Relaxed structures: RuAl(110) on AlF3(01−12) (rhombohedral trifluoride structure)

The metal film is strained to fit the substrate, and the learned potential PET-MAD placed it. DFT then relaxed the substrate's upper half and the film's two nearest planes, with the rest of the film rigid.

The substrate's slab alone (18 Al and 54 F atoms), relaxed in r2SCAN+rVV10:
72
Lattice="0 5.0022 0 -14.4046 0 0 0 0 29.9352" pbc="T T F"
F -11.52 2.199 5.5
F -6.719 2.199 5.5
F -1.917 2.199 5.5
F -13.115 0.629 6.813
F -8.313 0.629 6.813
F -3.512 0.629 6.813
F -13.511 3.173 6.856
F -8.71 3.173 6.856
F -3.908 3.173 6.856
Al -12.036 2.1 7.082
Al -7.235 2.1 7.082
Al -2.433 2.1 7.082
Al -14.403 4.584 7.382
Al -9.601 4.584 7.382
Al -4.8 4.584 7.382
F -10.636 0.99 7.54
F -5.834 0.99 7.54
F -1.033 0.99 7.54
F -11.048 3.596 7.564
F -6.246 3.596 7.564
F -1.445 3.596 7.564
F -12.464 2.004 8.924
F -7.662 2.004 8.924
F -2.861 2.004 8.924
F -13.858 4.514 9.027
F -9.056 4.514 9.027
F -4.255 4.514 9.027
F -11.046 0.427 10.357
F -6.245 0.427 10.357
F -1.443 0.427 10.357
F -10.561 2.929 10.357
F -5.759 2.929 10.357
F -0.957 2.929 10.357
Al -12.004 1.911 10.707
Al -7.202 1.911 10.707
Al -2.401 1.911 10.707
Al -9.603 4.412 10.707
Al -4.801 4.412 10.707
Al 0 4.412 10.707
F -13.439 0.895 11.068
F -8.637 0.895 11.068
F -3.836 0.895 11.068
F -12.961 3.383 11.068
F -8.159 3.383 11.068
F -3.357 3.383 11.068
F -11.446 1.808 12.387
F -6.645 1.808 12.387
F -1.843 1.808 12.387
F -10.06 4.318 12.489
F -5.258 4.318 12.489
F -0.457 4.318 12.489
F -13.44 2.727 13.849
F -8.639 2.727 13.849
F -3.837 2.727 13.849
F -13.029 0.33 13.872
F -8.228 0.33 13.872
F -3.426 0.33 13.872
Al -11.994 1.738 14.03
Al -7.192 1.738 14.03
Al -2.39 1.738 14.03
Al -9.627 4.222 14.332
Al -4.826 4.222 14.332
Al -0.024 4.222 14.332
F -10.708 0.689 14.601
F -5.907 0.689 14.601
F -1.105 0.689 14.601
F -11.102 3.148 14.559
F -6.3 3.148 14.559
F -1.499 3.148 14.559
F -13.913 4.124 15.913
F -9.111 4.124 15.913
F -4.309 4.124 15.913

The strained film alone (24 Al and 24 Ru atoms), relaxed in r2SCAN+rVV10:
48
Lattice="0 5.0022 0 -14.4046 0 0 0 0 29.9352" pbc="T T F"
Ru -8.992 0.142 18.159
Ru -1.79 0.142 18.159
Al -11.393 0.976 18.168
Al -4.191 0.976 18.168
Ru -13.794 1.809 18.159
Ru -6.591 1.809 18.159
Al -8.992 2.643 18.168
Al -1.79 2.643 18.168
Ru -11.393 3.477 18.159
Ru -4.191 3.477 18.159
Al -13.794 4.311 18.168
Al -6.591 4.311 18.168
Ru -12.593 0.142 20.292
Ru -5.391 0.142 20.292
Al -7.792 0.975 20.295
Al -0.59 0.975 20.295
Ru -10.193 1.809 20.292
Ru -2.99 1.809 20.292
Al -12.593 2.643 20.295
Al -5.391 2.643 20.295
Ru -7.792 3.476 20.292
Ru -0.59 3.476 20.292
Al -10.193 4.31 20.295
Al -2.99 4.31 20.295
Ru -8.992 0.142 22.407
Ru -1.79 0.142 22.407
Al -11.393 0.975 22.407
Al -4.191 0.975 22.407
Ru -13.794 1.809 22.407
Ru -6.592 1.809 22.407
Al -8.993 2.643 22.407
Al -1.79 2.643 22.407
Ru -11.393 3.477 22.407
Ru -4.191 3.477 22.407
Al -13.794 4.31 22.407
Al -6.592 4.31 22.407
Ru -12.594 0.142 24.512
Ru -5.391 0.142 24.512
Al -7.792 0.975 24.512
Al -0.59 0.975 24.512
Ru -10.193 1.809 24.512
Ru -2.991 1.809 24.512
Al -12.594 2.643 24.512
Al -5.391 2.643 24.512
Ru -7.792 3.477 24.512
Ru -0.59 3.477 24.512
Al -10.193 4.31 24.512
Al -2.991 4.31 24.512
